Relaxed surfaces of Be3SSe2 (Imm2)

Miller indices refer to the conventional cell with roughly a = 3.6 Å, b = 10.7 Å, c = 5.0 Å. A slab's termination, or an adsorbate's site, needn't be the most stable one. Unless it was free, the lattice is the bulk crystal's, which may come from another functional.

A (010) slab (9 Be, 3 S and 6 Se atoms), relaxed in r2SCAN+rVV10:
18
Lattice="3.5727 0 0 0 5.0485 0 0 0 28.1627" pbc="T T F"
Se 0 0.051 6.81
Be 1.786 4.074 7.399
Be 0 1.324 8.644
S 1.786 2.514 8.722
Se 0 0.004 10.482
Be 1.786 3.735 10.457
Se 1.786 2.518 12.313
Be 0 1.21 12.359
Be 1.786 3.867 14.081
S 0 5.042 14.081
Be 0 1.21 15.803
Se 1.786 2.518 15.85
Se 0 0.004 17.681
Be 1.786 3.735 17.705
S 1.786 2.514 19.441
Be 0 1.324 19.519
Be 1.786 4.074 20.763
Se 0 0.051 21.352

A (100) slab (18 Be, 6 S and 12 Se atoms), relaxed in r2SCAN+rVV10:
36
Lattice="5.0485 0 0 0 10.7159 0 0 0 22.8316" pbc="T T F"
Se 0.041 3.58 6.778
Se 0.041 7.136 6.778
S 0.033 0 6.948
Be 0.989 1.731 7.34
Be 0.989 8.985 7.34
Be 1.095 5.358 7.385
Be 3.861 3.638 8.639
Be 3.861 7.078 8.639
Be 3.966 0 8.712
Se 2.632 1.782 8.733
Se 2.632 8.934 8.733
S 2.629 5.358 8.755
S 0.096 0 10.522
Be 1.318 1.722 10.545
Se 0.091 3.586 10.496
Be 1.452 5.358 10.548
Se 0.091 7.13 10.496
Be 1.318 8.994 10.545
Be 3.976 0 12.284
Se 2.615 1.772 12.335
Be 3.842 3.636 12.287
S 2.62 5.358 12.309
Be 3.842 7.08 12.287
Se 2.615 8.944 12.335
S 0.105 0 14.077
Se 0.108 3.576 14.098
Be 1.442 5.358 14.119
Se 0.108 7.14 14.098
Be 1.336 1.72 14.193
Be 1.336 8.996 14.193
Be 3.619 0 15.446
Be 3.514 3.627 15.491
Be 3.514 7.089 15.491
S 2.558 5.358 15.884
Se 2.566 1.778 16.053
Se 2.566 8.938 16.053

A (132) slab (18 Be, 6 S and 12 Se atoms), relaxed in r2SCAN+rVV10 with the first 12 atoms held:
36
Lattice="6.1863 0 0 -0.0033 8.7489 0 0 0 22.9532" pbc="T T F"
Be 2.003 5.108 10.521
Be 6.137 2.118 10.647
Se 2.035 2.895 10.581
Se 4.118 5.812 10.594
Be 4.185 8.025 10.591
S 6.169 8.729 10.586
Be 0.971 8.026 12.307
Be 3.157 2.193 12.377
S 5.141 2.898 12.372
Be 5.105 5.036 12.432
Se 1.004 5.813 12.367
Se 3.087 8.729 12.38
Se 4.136 5.739 6.86
Se 0.081 8.673 6.864
S 2.051 2.927 6.988
Be 0.314 1.994 7.406
Be 4.373 7.802 7.359
Be 2.248 4.889 7.474
Be 3.023 2.205 8.684
Be 5.184 5.114 8.736
Se 5.133 2.896 8.802
S 0.992 5.833 8.807
Be 0.967 7.971 8.795
Se 3.063 8.733 8.787
Be 6.103 2.22 14.16
Se 2.04 2.913 14.17
Be 2.098 5.13 14.244
S 4.103 5.807 14.161
Se 6.144 8.748 14.154
Be 4.075 7.941 14.252
Be 5.359 4.937 15.525
Be 3.337 1.891 15.555
Be 1.34 7.852 15.551
S 3.131 8.67 15.974
Se 5.174 2.869 16.085
Se 1.065 5.802 16.106
